Relaxed structures: Im-3m Ta(110) on P-3m1 La2O2S(0001)

11 cells of Ta(110) on 6 of La2O2S(0001), with [1-1-2] along [11-20]; the film is strained by +3.6% and −2.9% in the plane and +0.2% along its normal. The learned potential PET-MAD placed the film on the substrate, for up to three pairs of terminations. DFT then relaxed up to 6 Å on each side of the interface, with the rest of the substrate held and the rest of the film rigid, and the same atoms of each slab alone.

The interface (La36O36S18Ta55), relaxed in r2SCAN+rVV10:
145
Lattice="-8.0848 0 0 2.0212 -10.5025 0 0 0 44.8" pbc="T T F"
O -6.069 -8.172 7.197
O -2.027 -8.172 7.197
O -4.048 -4.671 7.197
O -0.005 -4.671 7.197
O -6.069 -1.171 7.197
O -2.026 -1.171 7.197
La -4.048 -9.338 7.766
La -0.006 -9.338 7.766
La -6.07 -5.838 7.766
La -2.027 -5.838 7.766
La -4.048 -2.337 7.766
La -0.006 -2.337 7.766
S -4.047 -7.001 9.733
S -0.005 -7.001 9.733
S -6.069 -3.5 9.733
S -2.026 -3.5 9.733
S -4.047 0 9.733
S -0.005 0 9.733
La -6.07 -8.172 11.69
La -2.028 -8.172 11.69
La -4.049 -4.671 11.69
La -0.007 -4.671 11.69
La -6.071 -1.17 11.69
La -2.028 -1.17 11.69
O -4.042 -9.336 12.322
O 0 -9.336 12.322
O -6.064 -5.835 12.322
O -2.021 -5.835 12.322
O -4.042 -2.334 12.322
O 0 -2.334 12.322
O -6.064 -8.169 14.103
O -2.021 -8.169 14.103
O -4.042 -4.668 14.103
O 0 -4.668 14.103
O -6.064 -1.167 14.103
O -2.021 -1.167 14.103
La -4.042 -9.336 14.737
La 0 -9.336 14.737
La -6.064 -5.835 14.737
La -2.021 -5.835 14.737
La -4.042 -2.334 14.737
La 0 -2.334 14.737
S -4.042 -7.002 16.678
S 0 -7.002 16.678
S -6.064 -3.501 16.678
S -2.021 -3.501 16.678
S -4.042 0 16.678
S 0 0 16.678
La -6.064 -8.169 18.619
La -2.021 -8.169 18.619
La -4.042 -4.668 18.619
La 0 -4.668 18.619
La -6.064 -1.167 18.619
La -2.021 -1.167 18.619
O -4.042 -9.336 19.254
O 0 -9.336 19.254
O -6.064 -5.835 19.254
O -2.021 -5.835 19.254
O -4.042 -2.334 19.254
O 0 -2.334 19.254
O -6.064 -8.169 21.034
O -2.021 -8.169 21.034
O -4.042 -4.668 21.034
O 0 -4.668 21.034
O -6.064 -1.167 21.034
O -2.021 -1.167 21.034
La -4.045 -9.341 21.675
La 0 -9.337 21.675
La -6.067 -5.828 21.657
La -2.019 -5.837 21.658
La -4.043 -2.327 21.665
La 0.001 -2.33 21.663
S -4.024 -7.01 23.59
S -0.029 -6.966 23.617
S -6.086 -3.475 23.623
S -1.994 -3.507 23.591
S -0.01 -0.05 23.606
S -2.02 -10.467 23.687
La -6.113 -8.083 25.413
La -4.038 -4.72 25.411
La 0.03 -4.636 25.52
La -2.121 -1.289 25.502
La -6.053 -1.085 25.591
La -1.986 -8.117 25.713
O -4.171 -9.191 26.111
O -1.962 -5.652 26.096
O 0.313 -9.6 26.161
O -4.165 -2.451 26.183
O -6.155 -5.74 26.851
O 0.3 -2.468 26.991
Ta 0.638 -9.733 28.129
Ta -4.516 -9.007 28.11
Ta -1.913 -5.226 28.116
Ta -4.047 -3.034 28.185
Ta 0.841 -6.974 28.392
Ta -4.576 -6.026 28.394
Ta -6.948 -4.109 28.396
Ta -1.352 -2.301 28.445
Ta -6.78 -1.206 28.546
Ta -4.09 -0.287 28.612
Ta -1.818 -8.01 28.727
Ta -5.911 -7.915 30.651
Ta -3.172 -6.938 30.719
Ta -0.406 -6.016 30.669
Ta -5.725 -5.082 30.674
Ta -2.951 -4.135 30.665
Ta -0.186 -3.17 30.706
Ta -5.497 -2.232 30.704
Ta -2.774 -1.309 30.714
Ta -0.03 -0.293 30.681
Ta -3.358 -9.846 30.768
Ta -0.534 -8.928 30.781
Ta 0.709 -9.85 33.021
Ta -4.62 -8.895 33.021
Ta -1.863 -7.941 33.021
Ta 0.893 -6.986 33.021
Ta -4.436 -6.031 33.021
Ta -1.68 -5.076 33.021
Ta -7.008 -4.122 33.021
Ta -4.252 -3.167 33.021
Ta -1.496 -2.212 33.021
Ta -6.825 -1.257 33.021
Ta -4.068 -0.302 33.021
Ta -3.33 -9.845 35.381
Ta -0.574 -8.89 35.381
Ta -5.903 -7.935 35.381
Ta -3.147 -6.981 35.381
Ta -0.39 -6.026 35.381
Ta -5.719 -5.071 35.381
Ta -2.963 -4.116 35.381
Ta -0.207 -3.162 35.381
Ta -5.535 -2.207 35.381
Ta -2.779 -1.252 35.381
Ta -0.023 -0.297 35.381
Ta 0.714 -9.841 37.599
Ta -4.614 -8.886 37.599
Ta -1.858 -7.931 37.599
Ta 0.898 -6.977 37.599
Ta -4.431 -6.022 37.599
Ta -1.674 -5.067 37.599
Ta -7.003 -4.112 37.599
Ta -4.247 -3.158 37.599
Ta -1.491 -2.203 37.599
Ta -6.819 -1.248 37.599
Ta -4.063 -0.293 37.599

The strained slab of Im-3m Ta(110) alone (Ta55), relaxed in r2SCAN+rVV10:
55
Lattice="-8.0848 0 0 2.0212 -10.5025 0 0 0 22.4" pbc="T T F"
Ta 0.705 -9.853 6.656
Ta -4.623 -8.897 6.656
Ta -1.868 -7.942 6.656
Ta 0.888 -6.989 6.656
Ta -4.442 -6.032 6.656
Ta -1.687 -5.079 6.656
Ta -7.016 -4.124 6.656
Ta -4.26 -3.169 6.656
Ta -1.503 -2.214 6.656
Ta -6.831 -1.26 6.656
Ta -4.073 -0.304 6.656
Ta -3.339 -9.852 8.889
Ta -0.582 -8.898 8.889
Ta -5.911 -7.943 8.889
Ta -3.155 -6.988 8.889
Ta -0.399 -6.034 8.889
Ta -5.728 -5.079 8.889
Ta -2.972 -4.124 8.889
Ta -0.216 -3.169 8.889
Ta -5.544 -2.214 8.889
Ta -2.788 -1.26 8.889
Ta -0.031 -0.305 8.889
Ta 0.703 -9.852 11.202
Ta -4.625 -8.897 11.202
Ta -1.869 -7.942 11.202
Ta 0.887 -6.988 11.202
Ta -4.442 -6.033 11.202
Ta -1.685 -5.078 11.202
Ta -7.014 -4.123 11.202
Ta -4.258 -3.169 11.202
Ta -1.502 -2.214 11.202
Ta -6.83 -1.259 11.202
Ta -4.074 -0.304 11.202
Ta -3.336 -9.847 13.562
Ta -0.58 -8.892 13.562
Ta -5.908 -7.937 13.562
Ta -3.152 -6.982 13.562
Ta -0.396 -6.028 13.562
Ta -5.725 -5.073 13.562
Ta -2.969 -4.118 13.562
Ta -0.212 -3.163 13.562
Ta -5.541 -2.209 13.562
Ta -2.785 -1.254 13.562
Ta -0.029 -0.299 13.562
Ta 0.709 -9.843 15.779
Ta -4.62 -8.888 15.779
Ta -1.864 -7.933 15.779
Ta 0.892 -6.979 15.779
Ta -4.436 -6.024 15.779
Ta -1.68 -5.069 15.779
Ta -7.009 -4.114 15.779
Ta -4.252 -3.159 15.779
Ta -1.496 -2.205 15.779
Ta -6.825 -1.25 15.779
Ta -4.069 -0.295 15.779
